Relaxed structures: Pmmn Ag3Sn(100) on P63/mmc Cd(0001)

1 cell of Ag3Sn(100) on 4 of Cd(0001), with [001] along [1-100]; the film is strained by +0.0% and −1.0% in the plane and +0.8% along its normal. The learned potential PET-MAD placed the film on the substrate, for up to three pairs of terminations. DFT then relaxed up to 6 Å on each side of the interface, with the rest of the substrate held and the rest of the film rigid, and the same atoms of each slab alone.

The interface (15 Ag, 20 Cd and 5 Sn atoms), relaxed in r2SCAN+rVV10:
40
Lattice="0 5.1631 0 -5.9618 0 0 0 0 38.4" pbc="T T F"
Cd -4.476 0.86 7.589
Cd -1.495 0.86 7.589
Cd -2.986 3.441 7.589
Cd -0.005 3.441 7.589
Cd -2.984 1.722 10.401
Cd -0.003 1.722 10.401
Cd -4.474 4.304 10.401
Cd -1.493 4.304 10.401
Cd -4.471 0.861 13.124
Cd -1.49 0.861 13.124
Cd -2.981 3.442 13.124
Cd 0 3.442 13.124
Cd -2.986 1.725 15.909
Cd -0.005 1.713 15.887
Cd -4.475 4.299 15.934
Cd -1.498 4.3 15.931
Cd -0.01 3.423 18.649
Cd -4.47 0.872 18.683
Cd -1.51 0.872 18.682
Cd -2.99 3.448 18.779
Ag -2.993 0.058 21.218
Ag -4.475 2.581 21.227
Ag -1.51 2.581 21.227
Sn -0.012 0.002 21.363
Ag -4.476 0.892 23.705
Ag -1.512 0.893 23.705
Sn -2.995 3.448 23.657
Ag -0.013 3.4 23.708
Sn -0.014 0.034 26.116
Ag -2.99 0.056 26.116
Ag -4.482 2.587 26.117
Ag -1.511 2.594 26.116
Ag -4.523 0.881 28.538
Ag -1.464 0.88 28.543
Sn -2.998 3.448 28.519
Ag -0.014 3.483 28.531
Ag -2.997 0.065 30.918
Ag -4.5 2.61 30.892
Ag -1.489 2.609 30.896
Sn -0.014 0.058 31.151

The strained slab of Pmmn Ag3Sn(100) alone (15 Ag and 5 Sn atoms), relaxed in r2SCAN+rVV10:
20
Lattice="0 5.1631 0 -5.9618 0 0 0 0 24" pbc="T T F"
Sn -0.034 0.038 7.053
Ag -3.016 0.068 7.171
Ag -4.518 2.606 7.175
Ag -1.511 2.605 7.176
Ag -4.535 0.879 9.573
Ag -1.494 0.879 9.573
Sn -3.014 3.446 9.563
Ag -0.033 3.458 9.579
Ag -3.008 0.048 11.998
Sn -0.031 0.026 11.998
Ag -4.5 2.58 11.999
Ag -1.528 2.587 11.998
Ag -4.541 0.874 14.421
Ag -1.482 0.873 14.425
Sn -3.015 3.44 14.401
Ag -0.031 3.475 14.413
Ag -3.015 0.058 16.8
Ag -4.518 2.603 16.774
Ag -1.507 2.602 16.778
Sn -0.032 0.05 17.033
